Relaxed crystal structures

Sc3Hf2N5 (I4/mmm), relaxed in r2SCAN:
{"group": "I4/mmm", "cell": {"a": 3.186, "c": 22.468}, "sites": [["Sc", "2a", 0, 0, 0], ["Sc", "4e", 0, 0, 0.2015], ["Hf", "4e", 0, 0, 0.3996], ["N", "4e", 0, 0, 0.1004], ["N", "4e", 0, 0, 0.3011], ["N", "2b", 0, 0, 0.5]]}

Hf3Au2N2 (R-3m), relaxed in r2SCAN:
{"group": "R-3m", "cell": {"a": 3.244, "c": 34.699}, "sites": [["Hf", "3a", 0, 0, 0], ["Hf", "6c", 0, 0, 0.407], ["N", "6c", 0, 0, 0.2959], ["Au", "6c", 0, 0, 0.1343]]}

Lu3Hf2N5 (I4/mmm), relaxed in r2SCAN:
{"group": "I4/mmm", "cell": {"a": 3.279, "c": 23.127}, "sites": [["Lu", "2a", 0, 0, 0], ["Lu", "4e", 0, 0, 0.1997], ["Hf", "4e", 0, 0, 0.4004], ["N", "4e", 0, 0, 0.1], ["N", "4e", 0, 0, 0.3034], ["N", "2b", 0, 0, 0.5]]}

Sc3Hf2N5 (R-3m), relaxed in r2SCAN:
{"group": "R-3m", "cell": {"a": 3.186, "c": 39.062}, "sites": [["Sc", "3a", 0, 0, 0], ["Sc", "6c", 0, 0, 0.1993], ["Hf", "6c", 0, 0, 0.4001], ["N", "6c", 0, 0, 0.0993], ["N", "6c", 0, 0, 0.2993], ["N", "3b", 0, 0, 0.5]]}

Sc3Hf2N5 (C2/m), relaxed in r2SCAN:
{"group": "C2/m", "cell": {"a": 10.57, "b": 3.188, "c": 7.803, "beta": 119.61}, "sites": [["Sc", "2a", 0, 0, 0], ["Sc", "4i", 0.3991, 0, 0.6018], ["Hf", "4i", 0.8021, 0, 0.2042], ["N", "4i", 0.2025, 0, 0.2983], ["N", "4i", 0.6032, 0, 0.9012], ["N", "2c", 0, 0, 0.5]]}
